Relaxed surfaces of Ga7Te10 (R32)

Miller indices refer to the conventional cell with roughly a = 14.3 Å, c = 17.9 Å. A slab's termination, or an adsorbate's site, needn't be the most stable one. Unless it was free, the lattice is the bulk crystal's, which may come from another functional.

A (01-15) slab (56 Ga and 80 Te atoms), relaxed in r2SCAN+rVV10 with the first 58 atoms held:
136
Lattice="14.3887 0 0 7.1944 21.6072 0 0 0 27.825" pbc="T T F"
Ga 1.954 2.696 11.364
Ga 8.424 1.189 11.463
Ga 12.179 2.271 11.486
Te 7.194 5.644 11.737
Ga 10.222 10.983 11.709
Te 8.429 16.501 11.697
Ga 14.389 9.971 11.755
Te 11.419 4.686 11.988
Te 16.756 17.992 11.991
Te 10.778 0.123 12.143
Te 10.095 8.342 12.092
Ga 7.45 8.265 12.155
Te 12.631 11.913 12.293
Te 19.113 14.445 12.288
Te 12.631 16.977 12.283
Te 3.584 7.159 12.432
Ga 7.45 20.625 12.42
Te 10.095 20.548 12.483
Te 4.225 2.597 12.587
Te 16.756 10.898 12.584
Te 14.389 1.639 12.838
Ga 14.389 18.919 12.82
Te 8.429 12.389 12.878
Ga 10.222 17.907 12.866
Ga 4.985 5.012 13.089
Ga 15.619 6.093 13.112
Ga 9.148 4.587 13.211
Te 13.779 7.972 13.424
Ga 17.326 15.86 13.454
Te 7.905 2.33 13.818
Te 20.328 19.26 14.007
Te 15.099 14.582 14.195
Ga 10.131 1.053 14.559
Te 6.585 8.941 14.59
Ga 16.343 12.326 14.802
Ga 8.424 10.819 14.901
Ga 12.179 11.901 14.924
Te 15.624 4.524 15.136
Ga 10.222 20.613 15.147
Te 7.194 15.274 15.176
Ga 14.389 19.6 15.193
Te 9.562 6.015 15.43
Te 11.419 14.316 15.426
Te 10.095 17.971 15.531
Te 10.778 9.753 15.582
Ga 7.45 17.895 15.594
Te 11.919 2.468 15.726
Te 5.437 4.999 15.721
Te 12.631 21.543 15.731
Te 2.901 8.571 15.921
Ga 14.644 8.648 15.858
Te 17.972 16.789 15.87
Te 4.225 12.227 16.026
Te 16.756 20.528 16.022
Te 1.235 0.412 16.316
Ga 3.027 5.93 16.305
Ga 7.194 6.942 16.259
Te 14.389 11.269 16.276
Te 5.737 0.036 7.249
Te 7.842 16.881 7.513
Te 13.7 11.208 7.688
Ga 2.017 4.168 7.868
Te 14.344 17.712 8.226
Te 17.231 20.412 8.237
Te 7.959 7.715 8.352
Te 16.564 8.326 8.432
Te 18.49 16.768 8.421
Ga 14.597 20.387 8.543
Te 12.465 7.511 8.594
Ga 15.449 12.705 8.56
Ga 10.229 1.227 8.688
Te 12.6 2.395 8.809
Te 4.557 4.786 8.803
Te 18.018 12.266 8.775
Te 7.152 13.605 8.841
Te 11.516 14.773 8.989
Te 10.804 19.409 9.027
Te 2.478 1.386 9.092
Te 10.057 11.162 9.118
Ga 14.472 0.607 9.201
Ga 9.087 15.428 9.259
Ga 10.252 8.487 9.386
Ga 14.327 9.206 9.406
Te 8.431 2.816 9.46
Ga 19.227 14.641 9.517
Ga 12.12 17.243 9.596
Ga 8.506 18.334 9.558
Ga 16.243 16.721 9.687
Ga 2.948 6.388 9.928
Te 6.288 9.174 9.96
Te 20.792 19.945 10.063
Ga 7.661 11.473 10.249
Te 15.051 14.435 10.503
Te 15.075 4.965 10.766
Te 13.829 20.895 11.146
Ga 17.176 13.011 11.194
Ga 4.997 14.607 16.46
Ga 15.603 15.685 16.54
Ga 13.372 5.368 16.645
Ga 9.193 14.102 16.723
Ga 10.064 3.93 16.867
Te 13.789 17.575 16.98
Te 7.84 11.906 17.241
Te 7.871 2.579 17.548
Te 6.456 18.642 17.973
Te 13.551 7.836 18.079
Ga 10.182 10.464 18.097
Ga 9.171 0.388 18.275
Ga 12.058 21.426 18.368
Ga 8.48 20.364 18.487
Ga 12.354 2.378 18.593
Ga 7.112 7.744 18.608
Te 15.57 14.112 18.591
Ga 1.808 1.808 18.712
Ga 3.064 8.373 18.662
Te 14.527 3.856 18.788
Ga 7.292 16.365 18.818
Te 2.927 5.76 18.877
Ga 15.131 18.685 18.856
Te 10.771 19.259 18.93
Te 4.311 2.265 18.981
Te 9.611 15.398 19.008
Te 11.687 12.188 19.204
Te 5.43 14.538 19.171
Ga 17.457 15.657 19.216
Te 10.911 4.715 19.251
Te 5.293 9.487 19.308
Ga 8.373 4.306 19.518
Te 11.382 0.233 19.574
Te 9.364 8.599 19.612
Te 15.264 9.435 19.582
Te 14.351 20.944 19.746
Te 17.332 18.074 19.94
Ga 9.098 12.524 20.16
Te 6.538 5.723 20.322
Te 0.619 0.26 20.441
